Relaxed surfaces of ZrSiO4 (I41/amd)

Miller indices refer to the conventional cell with roughly a = 6.6 Å, c = 6.0 Å. A slab's termination, or an adsorbate's site, needn't be the most stable one. Unless it was free, the lattice is the bulk crystal's, which may come from another functional.

A (100) slab with H2O added as an adsorbate (2 H, 25 O, 6 Si and 6 Zr atoms), relaxed in r2SCAN with the first 12 atoms held:
39
Lattice="5.9887 0 0 0 6.6236 0 0 0 24.0614" pbc="T T F"
O 0.488 1.658 6.305
O 5.49 4.967 6.306
O 4.124 0.467 7.342
O 4.123 2.846 7.343
O 1.856 3.78 7.342
O 1.855 6.158 7.342
Si 5.262 1.657 7.36
Si 0.717 4.969 7.36
Zr 2.171 1.657 7.519
Zr 3.808 4.969 7.519
O 0.246 1.656 8.708
O 5.733 4.97 8.708
O 2.639 1.676 9.536
O 3.352 4.972 9.552
Si 2.257 4.96 10.747
O 1.17 6.161 10.744
O 4.806 0.431 10.787
Zr 0.685 1.64 10.801
Si 3.71 1.637 10.764
O 4.768 2.877 10.79
O 1.195 3.733 10.825
Zr 5.303 4.964 10.804
O 2.56 1.461 11.902
O 3.369 4.967 11.943
O 0.299 1.77 12.949
O 5.74 5.16 13.013
O 3.96 2.676 13.538
Zr 3.757 4.656 13.911
Zr 2.215 1.531 13.985
O 2.116 6.056 14.145
O 1.908 3.733 14.31
Si 5.408 2.123 14.36
Si 0.718 4.912 14.412
O 5.453 3.719 14.936
O 4.275 0.948 14.986
O 0.723 1.593 15.312
H 4.699 0.299 15.584
O 0.155 5.781 15.716
H 0.541 0.07 15.752

A (100) slab with H2O added as an adsorbate (2 H, 25 O, 6 Si and 6 Zr atoms), relaxed in r2SCAN with the first 12 atoms held:
39
Lattice="5.9887 0 0 0 6.6236 0 0 0 24.0614" pbc="T T F"
O 0.488 1.658 6.305
O 5.49 4.967 6.306
O 4.124 0.467 7.342
O 4.123 2.846 7.343
O 1.856 3.78 7.342
O 1.855 6.158 7.342
Si 5.262 1.657 7.36
Si 0.717 4.969 7.36
Zr 2.171 1.657 7.519
Zr 3.808 4.969 7.519
O 0.246 1.656 8.708
O 5.733 4.97 8.708
O 2.635 1.654 9.565
O 3.345 4.971 9.561
O 4.784 0.432 10.791
Zr 0.706 1.658 10.782
Si 3.715 1.657 10.789
O 4.785 2.881 10.784
O 1.187 3.745 10.769
Si 2.252 4.968 10.769
Zr 5.274 4.968 10.779
O 1.188 6.193 10.778
O 2.629 1.664 12.001
O 3.328 4.961 11.991
O 0.265 1.669 12.861
O 5.722 4.956 12.857
Zr 3.772 4.973 14.021
O 4.109 0.452 14.107
Zr 2.161 1.65 14.079
Si 5.22 1.655 14.15
O 4.1 2.854 14.159
Si 0.682 4.966 14.214
O 1.817 6.159 14.237
O 1.824 3.78 14.269
O 0.358 1.654 15.288
O 5.447 4.967 15.266
O 2.61 1.625 16.359
H 1.674 1.787 16.592
H 3.165 2.307 16.746

A (100) slab with NH3 added as an adsorbate (3 H, 1 N, 24 O, 6 Si and 6 Zr atoms), relaxed in r2SCAN with the first 12 atoms held:
40
Lattice="5.9887 0 0 0 6.6236 0 0 0 24.0614" pbc="T T F"
O 0.488 1.658 6.305
O 5.49 4.967 6.306
O 4.124 0.467 7.342
O 4.123 2.846 7.343
O 1.856 3.78 7.342
O 1.855 6.158 7.342
Si 5.262 1.657 7.36
Si 0.717 4.969 7.36
Zr 2.171 1.657 7.519
Zr 3.808 4.969 7.519
O 0.246 1.656 8.708
O 5.733 4.97 8.708
O 2.633 1.653 9.56
O 3.34 4.973 9.558
O 4.806 0.436 10.763
Zr 0.711 1.66 10.78
Si 3.741 1.656 10.754
O 4.801 2.881 10.758
O 1.196 3.747 10.804
Si 2.272 4.97 10.797
Zr 5.262 4.966 10.788
O 1.19 6.188 10.807
O 2.68 1.655 11.985
O 3.376 4.972 11.985
O 0.263 1.661 12.859
O 5.679 4.956 12.918
O 1.917 3.739 13.943
O 1.913 6.2 13.933
Zr 2.269 1.652 14
Si 0.881 4.968 14.008
Si 5.347 1.657 14.237
Zr 3.79 4.972 14.181
O 4.219 0.456 14.315
O 4.213 2.851 14.32
O 0.612 1.66 15.264
O 5.862 4.976 15.311
H 0.194 5.006 16.217
N 3.073 4.961 16.184
H 3.177 4.128 16.75
H 3.223 5.752 16.799

A (100) slab with NH3 added as an adsorbate (3 H, 1 N, 24 O, 6 Si and 6 Zr atoms), relaxed in r2SCAN with the first 12 atoms held:
40
Lattice="5.9887 0 0 0 6.6236 0 0 0 24.0614" pbc="T T F"
O 0.488 1.658 6.305
O 5.49 4.967 6.306
O 4.124 0.467 7.342
O 4.123 2.846 7.343
O 1.856 3.78 7.342
O 1.855 6.158 7.342
Si 5.262 1.657 7.36
Si 0.717 4.969 7.36
Zr 2.171 1.657 7.519
Zr 3.808 4.969 7.519
O 0.246 1.656 8.708
O 5.733 4.97 8.708
O 2.633 1.656 9.562
O 3.342 4.969 9.565
O 4.792 0.434 10.773
Zr 0.703 1.657 10.78
Si 3.728 1.657 10.767
O 4.792 2.88 10.772
O 1.196 3.743 10.788
Si 2.265 4.969 10.794
Zr 5.27 4.969 10.78
O 1.195 6.195 10.789
O 2.655 1.658 11.993
O 3.353 4.968 12.003
O 5.718 4.967 12.849
O 0.252 1.658 12.867
Zr 2.213 1.657 14.015
O 1.88 3.763 14.118
Si 0.767 4.968 14.13
Zr 3.839 4.969 14.097
O 1.879 6.174 14.115
Si 5.305 1.657 14.232
O 4.163 0.47 14.285
O 4.163 2.844 14.287
O 0.544 1.656 15.282
O 5.643 4.97 15.281
N 3.246 4.978 16.409
H 2.265 5.018 16.665
H 3.668 4.15 16.812
H 3.736 5.771 16.807

A (100) slab (24 O, 6 Si and 6 Zr atoms), relaxed in r2SCAN with the first 12 atoms held:
36
Lattice="5.9887 0 0 0 6.6236 0 0 0 24.0614" pbc="T T F"
O 0.488 1.658 6.305
O 5.49 4.967 6.306
O 4.124 0.467 7.342
O 4.123 2.846 7.343
O 1.856 3.78 7.342
O 1.855 6.158 7.342
Si 5.262 1.657 7.36
Si 0.717 4.969 7.36
Zr 2.171 1.657 7.519
Zr 3.808 4.969 7.519
O 0.246 1.656 8.708
O 5.733 4.97 8.708
O 2.633 1.656 9.564
O 3.345 4.969 9.563
O 4.785 0.432 10.782
Zr 0.701 1.657 10.781
Si 3.719 1.657 10.78
O 4.785 2.882 10.781
O 1.194 3.744 10.78
Si 2.26 4.969 10.78
Zr 5.278 4.969 10.779
O 1.194 6.193 10.781
O 2.633 1.657 11.997
O 3.346 4.969 11.997
O 0.247 1.658 12.854
O 5.733 4.968 12.852
Zr 2.171 1.657 14.041
Zr 3.808 4.969 14.041
O 4.125 0.467 14.218
Si 5.262 1.657 14.201
O 4.124 2.846 14.218
O 1.856 3.78 14.218
Si 0.718 4.969 14.2
O 1.856 6.158 14.218
O 0.489 1.657 15.256
O 5.491 4.968 15.254
